Relaxed structures: Mg0.25Zn0.75O/ZnO on ZnO(0001)

Each layer is strained to the substrate's lattice, and an alloy is one quasirandom cell.

A superlattice of the two layers (Mg7O48Zn41), relaxed in r2SCAN:
96
Lattice="6.456 0 0 -3.228 5.5911 0 0 0 31.223" pbc="T T T"
O -0.003 1.878 0.658
O 3.224 1.863 0.672
O -1.607 4.655 0.659
O 1.598 4.654 0.67
Zn 1.597 0.925 1.287
Zn 4.853 0.931 1.288
Mg -0.009 3.726 1.278
Zn 3.228 3.741 1.285
O 0.018 3.736 3.238
O 1.621 0.936 3.266
O 4.834 0.925 3.267
O 3.217 3.721 3.265
Zn -0.008 1.87 3.881
Mg 3.235 1.867 3.862
Zn -1.614 4.647 3.873
Mg 1.622 4.662 3.873
O 3.229 1.862 5.825
O 1.617 4.657 5.834
O 0 1.863 5.866
O -1.612 4.652 5.856
Zn 1.627 0.928 6.478
Zn 4.83 0.924 6.485
Zn 0.009 3.735 6.492
Zn 3.223 3.718 6.486
O 1.606 0.936 8.454
O 4.848 0.933 8.459
O 0.002 3.712 8.47
O 3.226 3.722 8.461
Zn 3.226 1.849 9.088
Mg -0.001 1.853 9.067
Zn -1.611 4.664 9.077
Zn 1.611 4.663 9.088
O -0.004 1.881 11.026
O 3.224 1.863 11.067
O -1.606 4.657 11.055
O 1.597 4.656 11.068
Zn 1.589 0.931 11.68
Zn 4.86 0.937 11.683
Mg -0.01 3.723 11.674
Zn 3.229 3.742 11.679
O 0.015 3.739 13.631
O 1.619 0.941 13.655
O 4.83 0.928 13.659
O 3.213 3.722 13.658
Zn -0.011 1.872 14.27
Mg 3.232 1.868 14.255
Zn -1.617 4.651 14.26
Mg 1.619 4.665 14.265
O -0.001 1.867 16.249
O 3.229 1.866 16.22
O -1.614 4.659 16.243
O 1.615 4.662 16.227
Zn 1.621 0.936 16.872
Zn 4.835 0.931 16.877
Zn 0.006 3.734 16.878
Zn 3.224 3.724 16.875
O 1.616 0.933 18.85
O 4.842 0.933 18.853
O 0.002 3.729 18.854
O 3.229 3.728 18.852
Zn 0.002 1.864 19.482
Zn 3.229 1.865 19.484
Zn -1.613 4.66 19.483
Zn 1.616 4.66 19.485
O 0.002 1.864 21.46
O 3.23 1.864 21.462
O -1.612 4.66 21.46
O 1.616 4.66 21.462
Zn 1.616 0.932 22.093
Zn 4.844 0.933 22.092
Zn 0.002 3.728 22.092
Zn 3.23 3.728 22.093
O 1.615 0.932 24.07
O 4.844 0.932 24.07
O 0.002 3.728 24.069
O 3.23 3.728 24.07
Zn 0.002 1.864 24.699
Zn 3.23 1.864 24.698
Zn -1.612 4.659 24.7
Zn 1.615 4.659 24.699
O 0 1.865 26.676
O 3.229 1.864 26.674
O -1.613 4.659 26.677
O 1.614 4.659 26.676
Zn 1.615 0.933 27.302
Zn 4.842 0.932 27.303
Zn 0.001 3.728 27.307
Zn 3.228 3.727 27.304
O 1.615 0.933 29.277
O 4.839 0.932 29.28
O 0 3.729 29.286
O 3.226 3.726 29.281
Zn -0.001 1.858 29.908
Zn 3.227 1.863 29.914
Zn -1.62 4.663 29.907
Zn 1.617 4.663 29.913
